Relaxed crystal structures

Mo4CrAs4 (I4/m), relaxed in PBEsol:
{"group": "I4/m", "cell": {"a": 9.458, "c": 3.231}, "sites": [["Cr", "2a", 0, 0, 0], ["Mo", "8h", 0.3025, 0.3793, 0], ["As", "8h", 0.0581, 0.2861, 0]]}

V2WCr2As4 (C2/m), relaxed in PBEsol:
{"group": "I2/m", "cell": {"a": 9.291, "b": 3.114, "c": 9.209, "beta": 90.25}, "sites": [["W", "2a", 0, 0, 0], ["Cr", "4i", 0.3028, 0, 0.3754], ["V", "4i", 0.6223, 0, 0.3019], ["As", "4i", 0.0632, 0, 0.2879], ["As", "4i", 0.7153, 0, 0.0555]]}

TiCr4As3S (C2/m), relaxed in PBEsol:
{"group": "C2/m", "cell": {"a": 12.887, "b": 3.051, "c": 12.747, "beta": 91.3}, "sites": [["Ti", "4i", 0.2448, 0, 0.2474], ["Cr", "4i", 0.7896, 0, 0.4092], ["Cr", "4i", 0.7087, 0, 0.0809], ["Cr", "4i", 0.5849, 0, 0.2838], ["Cr", "4i", 0.9047, 0, 0.2012], ["As", "4i", 0.1371, 0, 0.4208], ["As", "4i", 0.0715, 0, 0.1299], ["As", "4i", 0.4215, 0, 0.3598], ["S", "4i", 0.3488, 0, 0.0837]]}

Ti2Cr7FeAs6S2 (P-1), relaxed in PBEsol:
{"group": "P-1", "cell": {"a": 6.607, "b": 6.152, "c": 12.71, "alpha": 89.95, "beta": 91.09, "gamma": 76.62}, "sites": [["Ti", "2i", 0.4895, 0.8791, 0.2468], ["Ti", "2i", 0.4889, 0.3781, 0.247], ["Cr", "2i", 0.5785, 0.6053, 0.4091], ["Cr", "2i", 0.5784, 0.1055, 0.4086], ["Cr", "2i", 0.4188, 0.6436, 0.0819], ["Fe", "2i", 0.4125, 0.1526, 0.0816], ["Cr", "2i", 0.1711, 0.7074, 0.2841], ["Cr", "2i", 0.1699, 0.2078, 0.2842], ["Cr", "2i", 0.8098, 0.5414, 0.201], ["Cr", "2i", 0.8069, 0.0541, 0.1999], ["As", "2i", 0.2738, 0.9316, 0.421], ["As", "2i", 0.2734, 0.4317, 0.4211], ["As", "2i", 0.1463, 0.9633, 0.1301], ["As", "2i", 0.1446, 0.4657, 0.1308], ["As", "2i", 0.8418, 0.79, 0.3589], ["As", "2i", 0.8425, 0.2899, 0.3601], ["S", "2i", 0.6962, 0.8255, 0.0853], ["S", "2i", 0.6963, 0.3273, 0.0823]]}
